Relaxed structures: R-3m KYS2(10-14) on Pm-3m SrTiO3(110)

2 cells of KYS2(10-14) on 3 of SrTiO3(110), with [1-210] along [001]; the film is strained by −3.1% and −4.1% in the plane and +1.6% along its normal. The learned potential PET-MAD placed the film on the substrate, for up to three pairs of terminations. DFT then relaxed up to 6 Å on each side of the interface, with the rest of the substrate held and the rest of the film rigid, and the same atoms of each slab alone.

The interface (14 K, 63 O, 28 S, 21 Sr, 21 Ti and 14 Y atoms), relaxed in r2SCAN+rVV10:
161
Lattice="3.902 0 0 0 16.5547 0 0 0 53.76" pbc="T T F"
O 1.954 4.438 7.294
O 1.954 9.956 7.294
O 1.954 15.475 7.294
O 0.002 2.602 8.2
O 0.002 8.12 8.2
O 0.002 13.638 8.2
Ti 1.952 3.034 8.323
Ti 1.952 8.552 8.323
Ti 1.952 14.07 8.323
Sr 0.001 0.075 8.376
Sr 0.001 5.593 8.376
Sr 0.001 11.111 8.376
O 1.952 1.203 9.613
O 1.952 6.721 9.613
O 1.952 12.239 9.613
O 1.95 3.964 9.873
O 1.95 9.482 9.873
O 1.95 15.001 9.873
Ti 1.953 0.065 11.1
Sr 0.001 2.793 11.146
O 0 5.502 11.108
Ti 1.953 5.583 11.1
Sr 0.001 8.312 11.146
O 0 11.02 11.108
Ti 1.953 11.102 11.1
Sr 0.001 13.83 11.146
O 0 16.538 11.108
O 1.951 1.38 12.493
O 1.951 4.139 12.493
O 1.951 6.898 12.493
O 1.951 9.657 12.493
O 1.951 12.416 12.493
O 1.951 15.175 12.493
Sr 0 0 13.872
O 0 2.759 13.872
Ti 1.951 2.759 13.872
Sr 0 5.518 13.872
O 0 8.277 13.872
Ti 1.951 8.277 13.872
Sr 0 11.037 13.872
O 0 13.796 13.872
Ti 1.951 13.796 13.872
O 1.951 1.38 15.252
O 1.951 4.139 15.252
O 1.951 6.898 15.252
O 1.951 9.657 15.252
O 1.951 12.416 15.252
O 1.951 15.175 15.252
O 0 0 16.631
Ti 1.951 0 16.631
Sr 0 2.759 16.631
O 0 5.518 16.631
Ti 1.951 5.518 16.631
Sr 0 8.277 16.631
O 0 11.037 16.631
Ti 1.951 11.037 16.631
Sr 0 13.796 16.631
O 1.951 1.38 18.011
O 1.951 4.139 18.011
O 1.951 6.898 18.011
O 1.951 9.657 18.011
O 1.951 12.416 18.011
O 1.951 15.175 18.011
Sr 0 0 19.391
O 0 2.759 19.391
Ti 1.951 2.759 19.391
Sr 0 5.518 19.391
O 0 8.277 19.391
Ti 1.951 8.277 19.391
Sr 0 11.037 19.391
O 0 13.796 19.391
Ti 1.951 13.796 19.391
O 1.955 4.178 20.665
O 1.95 9.706 20.695
O 1.952 15.188 20.719
O 1.951 1.394 20.849
O 1.955 6.95 20.85
O 1.95 12.476 20.892
Sr 3.899 8.323 21.985
Sr 3.899 2.766 22.078
O 0.009 5.5 22.09
Sr 3.901 13.79 22.114
Ti 1.944 0.016 22.163
Ti 1.921 5.504 22.156
O 3.9 11.033 22.16
Ti 1.959 11.096 22.229
O 0.002 16.468 22.152
O 1.953 3.854 23.219
O 1.95 9.412 23.288
O 1.95 14.881 23.4
O 1.952 1.052 23.712
O 1.956 6.466 23.784
O 1.953 12.065 23.853
O 0.002 8.043 24.627
Ti 1.946 8.225 24.62
O 0.001 2.66 24.656
Ti 1.95 2.902 24.765
Sr 3.901 0.049 24.945
Ti 1.945 13.943 24.927
Sr 3.901 5.48 25.124
O 0.005 13.556 25.07
Sr 0.002 10.796 25.16
O 1.951 4.249 25.892
O 1.955 9.267 26.075
O 1.953 15.37 26.055
S 0.004 1.589 27.599
S 0.004 6.593 28.239
Y 1.955 8.585 28.22
S 0.004 10.399 28.249
Y 1.954 16.374 28.21
K 1.956 4.039 28.39
K 1.955 12.522 28.554
S 0.003 14.638 28.666
S 1.954 0.178 31.001
S 1.955 8.418 31.023
K 0.004 2.421 31.248
Y 0.003 6.593 31.197
Y 0.003 14.88 31.328
K 0.004 10.715 31.36
S 1.955 4.729 31.461
S 1.954 13.013 31.569
S 0.004 6.663 34.055
S 0.004 14.94 34.055
K 1.954 0.669 34.266
Y 1.954 4.808 34.266
K 1.954 8.947 34.266
Y 1.954 13.086 34.266
S 0.002 2.952 34.481
S 0.002 11.229 34.481
S 1.955 4.862 37.038
S 1.955 13.139 37.038
Y 0.003 3.007 37.25
K 0.003 7.146 37.25
Y 0.003 11.284 37.25
K 0.003 15.423 37.25
S 1.953 1.151 37.465
S 1.953 9.428 37.465
S 0.004 3.06 40.022
S 0.004 11.338 40.022
Y 1.954 1.206 40.234
K 1.954 5.344 40.233
Y 1.954 9.483 40.234
K 1.954 13.622 40.233
S 0.002 7.627 40.448
S 0.002 15.904 40.448
S 1.955 1.254 43.013
S 1.955 9.531 43.013
K 0.005 3.505 43.249
Y 0.003 7.705 43.224
K 0.005 11.783 43.249
Y 0.003 15.983 43.224
S 1.954 5.81 43.327
S 1.954 14.088 43.327
Y 1.954 5.743 45.983
S 0.005 7.643 45.993
Y 1.954 14.02 45.983
S 0.005 15.921 45.993
S 0.004 4.018 46.425
S 0.004 12.295 46.425
K 1.959 1.678 46.469
K 1.959 9.956 46.469

The strained slab of R-3m KYS2(10-14) alone (14 K, 28 S and 14 Y atoms), relaxed in r2SCAN+rVV10:
56
Lattice="3.902 0 0 0 16.5547 0 0 0 32" pbc="T T F"
S 0.005 1.969 6.818
K 1.957 4.314 6.777
S 0.005 10.246 6.818
K 1.957 12.591 6.78
Y 1.956 0.241 7.272
S 0.005 6.626 7.262
Y 1.956 8.519 7.272
S 0.005 14.903 7.262
S 1.955 0.184 9.92
S 1.955 8.461 9.919
K 0.005 2.489 10.013
Y 0.004 6.567 10.035
K 0.004 10.767 10.012
Y 0.004 14.844 10.036
S 1.955 4.742 10.237
S 1.955 13.019 10.237
S 0.004 6.649 12.809
S 0.004 14.927 12.809
K 1.955 0.656 13.021
Y 1.954 4.795 13.021
K 1.955 8.933 13.021
Y 1.954 13.072 13.021
S 0.003 2.938 13.236
S 0.003 11.216 13.236
S 1.955 4.848 15.793
S 1.955 13.125 15.793
Y 0.003 2.993 16.004
K 0.004 7.132 16.004
Y 0.003 11.271 16.004
K 0.004 15.409 16.004
S 1.954 1.137 16.219
S 1.954 9.414 16.219
S 0.004 3.047 18.776
S 0.004 11.324 18.776
Y 1.954 1.192 18.988
K 1.955 5.331 18.988
Y 1.954 9.469 18.988
K 1.955 13.608 18.988
S 0.003 7.613 19.203
S 0.003 15.89 19.203
S 1.955 1.24 21.768
S 1.955 9.518 21.768
K 0.005 3.492 22.004
Y 0.003 7.692 21.979
K 0.005 11.769 22.004
Y 0.003 15.969 21.979
S 1.954 5.797 22.082
S 1.954 14.074 22.082
Y 1.955 5.729 24.737
S 0.005 7.63 24.747
Y 1.955 14.007 24.737
S 0.005 15.907 24.747
K 1.959 1.665 25.224
S 0.005 4.004 25.18
K 1.959 9.942 25.224
S 0.005 12.282 25.18
